Relaxed structures: TaW4Ge2Si8

The amount of As in TaW4Ge2Si8 was varied, by putting it in place of one Ge atom in cells of 60 and 30 atoms. In each cell the atoms and the lattice relaxed.

TaW4Ge2Si8 (I4/mmm), relaxed in r2SCAN:
{"group": "I4/mmm", "cell": {"a": 3.24, "c": 39.787}, "sites": [["Ge", "4e", 0, 0, 0.4644], ["Si", "4e", 0, 0, 0.0708], ["Si", "4e", 0, 0, 0.1355], ["Si", "4e", 0, 0, 0.2667], ["Si", "4e", 0, 0, 0.3313], ["Ta", "2a", 0, 0, 0], ["W", "4e", 0, 0, 0.2011], ["W", "4e", 0, 0, 0.3966]]}

TaW4Ge2Si8 (I4/mmm), relaxed in PBEsol:
{"group": "I4/mmm", "cell": {"a": 3.229, "c": 39.82}, "sites": [["Ge", "4e", 0, 0, 0.4646], ["Si", "4e", 0, 0, 0.0705], ["Si", "4e", 0, 0, 0.1355], ["Si", "4e", 0, 0, 0.2666], ["Si", "4e", 0, 0, 0.3315], ["Ta", "2a", 0, 0, 0], ["W", "4e", 0, 0, 0.2011], ["W", "4e", 0, 0, 0.3967]]}

TaW4Ge2Si8 (I4/mmm), relaxed in r2SCAN+D3(BJ)-ATM:
{"group": "I4/mmm", "cell": {"a": 3.229, "c": 39.686}, "sites": [["Ge", "4e", 0, 0, 0.4644], ["Si", "4e", 0, 0, 0.0708], ["Si", "4e", 0, 0, 0.1355], ["Si", "4e", 0, 0, 0.2666], ["Si", "4e", 0, 0, 0.3313], ["Ta", "2a", 0, 0, 0], ["W", "4e", 0, 0, 0.2011], ["W", "4e", 0, 0, 0.3966]]}

As substituting for Ge in TaW4Ge2Si8 (I4/mmm), 12.5% As, relaxed in r2SCAN:
60
Lattice="-6.4848 0 0.0002 0 6.4848 -0.0002 1.6218 1.6218 -19.8733" pbc="T T T"
Ge -3.242 3.243 -18.462
Ge 0 3.243 -18.469
Ge -3.242 6.485 -18.469
Ge 0 6.485 -18.426
Si -4.862 1.623 -17.059
Si -1.622 1.623 -17.059
Si -4.862 4.863 -17.059
Si -1.622 4.863 -17.059
W -3.242 3.243 -15.767
W 0 3.243 -15.769
W -3.242 6.485 -15.769
W 0 6.485 -15.76
Si -4.864 1.621 -14.487
Si -1.62 1.621 -14.487
Si -4.864 4.865 -14.487
Si -1.62 4.865 -14.487
Si -3.242 3.243 -13.165
Si 0 3.243 -13.166
Si -3.242 6.485 -13.166
Si 0 6.485 -13.164
W -4.863 1.622 -11.881
W -1.621 1.622 -11.881
W -4.863 4.864 -11.881
W -1.621 4.864 -11.881
Si -3.242 3.243 -10.6
Si 0 3.243 -10.6
Si -3.242 6.485 -10.6
Si 0 6.485 -10.6
Si -4.863 1.622 -9.272
Si -1.621 1.622 -9.273
Si -4.863 4.864 -9.273
Si -1.621 4.864 -9.273
W -3.242 3.243 -7.991
W 0 3.243 -7.991
W -3.242 6.485 -7.991
W 0 6.485 -7.991
Si -4.863 1.621 -6.707
Si -1.621 1.621 -6.707
Si -4.863 4.864 -6.707
Si -1.621 4.864 -6.704
Si -3.238 3.247 -5.387
Si -0.004 3.247 -5.388
Si -3.238 6.481 -5.388
Si -0.004 6.481 -5.388
W -4.863 1.621 -4.111
W -1.621 1.621 -4.11
W -4.863 4.864 -4.11
W -1.621 4.864 -4.092
Si -3.261 3.224 -2.822
Si 0.018 3.224 -2.822
Si -3.261 6.503 -2.822
Si 0.019 6.503 -2.822
Ge -4.863 1.621 -1.391
Ge -1.621 1.621 -1.408
Ge -4.863 4.864 -1.408
As -1.621 4.864 -1.378
Ta -3.231 3.254 -0.016
Ta -0.012 3.254 -0.016
Ta -3.231 6.473 -0.016
Ta -0.012 6.473 -0.016

As substituting for Ge in TaW4Ge2Si8 (I4/mmm), 12.5% As, relaxed in PBEsol:
60
Lattice="-6.4615 0 0.0002 0 6.4615 -0.0002 1.6159 1.6159 -19.8897" pbc="T T T"
Ge -3.23 3.231 -18.481
Ge 0 3.231 -18.486
Ge -3.23 6.462 -18.486
Ge 0 6.462 -18.448
Si -4.844 1.617 -17.085
Si -1.616 1.617 -17.085
Si -4.844 4.845 -17.085
Si -1.616 4.845 -17.085
W -3.23 3.231 -15.784
W 0 3.231 -15.785
W -3.23 6.462 -15.785
W 0 6.462 -15.778
Si -4.847 1.615 -14.501
Si -1.614 1.615 -14.502
Si -4.847 4.847 -14.502
Si -1.614 4.847 -14.502
Si -3.23 3.231 -13.183
Si 0 3.231 -13.184
Si -3.23 6.462 -13.184
Si 0 6.462 -13.182
W -4.846 1.616 -11.892
W -1.615 1.616 -11.892
W -4.846 4.846 -11.892
W -1.615 4.846 -11.892
Si -3.231 3.231 -10.606
Si 0 3.231 -10.606
Si -3.231 6.462 -10.606
Si 0 6.462 -10.606
Si -4.846 1.616 -9.283
Si -1.615 1.616 -9.283
Si -4.846 4.846 -9.283
Si -1.615 4.846 -9.283
W -3.23 3.231 -7.996
W 0 3.231 -7.996
W -3.23 6.461 -7.996
W 0 6.461 -7.996
Si -4.846 1.616 -6.706
Si -1.615 1.616 -6.706
Si -4.846 4.846 -6.706
Si -1.615 4.846 -6.703
Si -3.227 3.235 -5.389
Si -0.004 3.235 -5.389
Si -3.227 6.458 -5.389
Si -0.004 6.458 -5.389
W -4.846 1.616 -4.11
W -1.615 1.616 -4.11
W -4.846 4.846 -4.11
W -1.615 4.846 -4.09
Si -3.248 3.214 -2.812
Si 0.017 3.214 -2.812
Si -3.248 6.479 -2.812
Si 0.017 6.479 -2.812
Ge -4.846 1.616 -1.392
Ge -1.615 1.616 -1.408
Ge -4.846 4.846 -1.408
As -1.615 4.846 -1.379
Ta -3.219 3.242 -0.015
Ta -0.011 3.242 -0.015
Ta -3.219 6.45 -0.015
Ta -0.011 6.45 -0.016

As substituting for Ge in TaW4Ge2Si8 (I4/mmm), 12.5% As, relaxed in r2SCAN+D3(BJ)-ATM:
60
Lattice="-6.4633 0 0.0002 0 6.4633 -0.0002 1.6164 1.6164 -19.8223" pbc="T T T"
Ge -3.231 3.232 -18.414
Ge 0 3.232 -18.42
Ge -3.231 6.464 -18.42
Ge 0 6.464 -18.379
Si -4.846 1.618 -17.018
Si -1.617 1.618 -17.018
Si -4.846 4.847 -17.018
Si -1.617 4.847 -17.018
W -3.231 3.232 -15.727
W 0 3.232 -15.729
W -3.231 6.464 -15.729
W 0 6.464 -15.721
Si -4.848 1.615 -14.45
Si -1.615 1.615 -14.45
Si -4.848 4.848 -14.45
Si -1.615 4.848 -14.45
Si -3.231 3.232 -13.134
Si 0 3.232 -13.134
Si -3.231 6.464 -13.134
Si 0 6.464 -13.132
W -4.847 1.616 -11.851
W -1.616 1.616 -11.851
W -4.847 4.848 -11.851
W -1.616 4.848 -11.851
Si -3.231 3.232 -10.572
Si 0 3.232 -10.572
Si -3.231 6.464 -10.572
Si 0 6.464 -10.572
Si -4.847 1.616 -9.249
Si -1.616 1.616 -9.25
Si -4.847 4.848 -9.25
Si -1.616 4.848 -9.25
W -3.231 3.232 -7.97
W 0 3.232 -7.97
W -3.231 6.463 -7.97
W 0 6.463 -7.97
Si -4.847 1.616 -6.688
Si -1.616 1.616 -6.688
Si -4.847 4.848 -6.688
Si -1.616 4.848 -6.685
Si -3.227 3.236 -5.374
Si -0.004 3.236 -5.374
Si -3.227 6.459 -5.374
Si -0.004 6.459 -5.374
W -4.847 1.616 -4.1
W -1.616 1.616 -4.099
W -4.847 4.848 -4.099
W -1.616 4.848 -4.08
Si -3.25 3.214 -2.812
Si 0.018 3.214 -2.812
Si -3.25 6.481 -2.812
Si 0.018 6.482 -2.812
Ge -4.847 1.616 -1.389
Ge -1.616 1.616 -1.406
Ge -4.847 4.848 -1.406
As -1.616 4.848 -1.377
Ta -3.22 3.243 -0.015
Ta -0.011 3.243 -0.015
Ta -3.22 6.452 -0.015
Ta -0.011 6.452 -0.016

As substituting for Ge in TaW4Ge2Si8 (I4/mmm), 25% As, relaxed in r2SCAN:
30
Lattice="-3.2434 3.2434 0 -3.2442 -3.2442 0 -1.6221 -1.6221 19.871" pbc="T T T"
Ge -4.866 -1.623 1.399
Ge -1.622 -1.622 1.451
Si -3.244 -3.244 2.817
Si -3.244 0 2.818
W -4.866 -1.623 4.1
W -1.622 -1.622 4.11
Si -3.244 -3.244 5.387
Si -3.244 0 5.387
Si -4.866 -1.623 6.706
Si -1.622 -1.622 6.71
W -3.244 -3.244 7.992
W -3.244 0 7.991
Si -4.866 -1.623 9.272
Si -1.622 -1.622 9.273
Si -3.244 -3.244 10.6
Si -3.244 0 10.599
W -4.866 -1.623 11.882
W -1.622 -1.622 11.883
Si -3.244 -3.244 13.167
Si -3.244 0 13.163
Si -4.866 -1.623 14.481
Si -1.622 -1.622 14.482
W -3.244 -3.244 15.779
W -3.244 0 15.758
Si -4.866 -1.623 17.036
Si -1.622 -1.622 17.037
As -3.244 -3.244 18.508
Ge -3.244 0 18.464
Ta -4.866 -1.623 19.841
Ta -1.622 -1.622 19.842

As substituting for Ge in TaW4Ge2Si8 (I4/mmm), 25% As, relaxed in PBEsol:
30
Lattice="-3.23 3.23 0 -3.232 -3.232 0 -1.616 -1.616 19.9021" pbc="T T T"
Ge -4.847 -1.617 1.407
Ge -1.616 -1.616 1.447
Si -3.232 -3.232 2.812
Si -3.231 -0.001 2.813
W -4.847 -1.617 4.106
W -1.616 -1.616 4.113
Si -3.232 -3.232 5.395
Si -3.231 -0.001 5.395
Si -4.847 -1.617 6.712
Si -1.616 -1.616 6.715
W -3.232 -3.232 8.004
W -3.231 -0.001 8.003
Si -4.847 -1.617 9.291
Si -1.616 -1.616 9.292
Si -3.232 -3.232 10.613
Si -3.231 -0.001 10.612
W -4.847 -1.617 11.902
W -1.616 -1.616 11.902
Si -3.232 -3.232 13.193
Si -3.231 -0.001 13.19
Si -4.847 -1.617 14.505
Si -1.616 -1.616 14.505
W -3.232 -3.232 15.806
W -3.231 -0.001 15.785
Si -4.847 -1.617 17.074
Si -1.616 -1.616 17.075
As -3.232 -3.232 18.529
Ge -3.231 -0.001 18.489
Ta -4.847 -1.617 19.873
Ta -1.616 -1.616 19.874

As substituting for Ge in TaW4Ge2Si8 (I4/mmm), 25% As, relaxed in r2SCAN+D3(BJ)-ATM:
30
Lattice="-3.2326 3.2326 0 -3.2335 -3.2335 0 -1.6167 -1.6167 19.8202" pbc="T T T"
Ge -4.85 -1.617 1.398
Ge -1.617 -1.617 1.447
Si -3.233 -3.233 2.806
Si -3.233 0 2.807
W -4.85 -1.617 4.089
W -1.617 -1.617 4.099
Si -3.233 -3.233 5.373
Si -3.233 0 5.374
Si -4.85 -1.617 6.687
Si -1.617 -1.617 6.691
W -3.233 -3.233 7.971
W -3.233 0 7.971
Si -4.85 -1.617 9.25
Si -1.617 -1.617 9.25
Si -3.233 -3.233 10.572
Si -3.233 0 10.571
W -4.85 -1.617 11.852
W -1.617 -1.617 11.853
Si -3.233 -3.233 13.135
Si -3.233 0 13.132
Si -4.85 -1.617 14.444
Si -1.617 -1.617 14.445
W -3.233 -3.233 15.739
W -3.233 0 15.719
Si -4.85 -1.617 16.996
Si -1.617 -1.617 16.997
Ge -3.233 0 18.415
As -3.233 -3.233 18.457
Ta -4.85 -1.617 19.791
Ta -1.617 -1.617 19.792
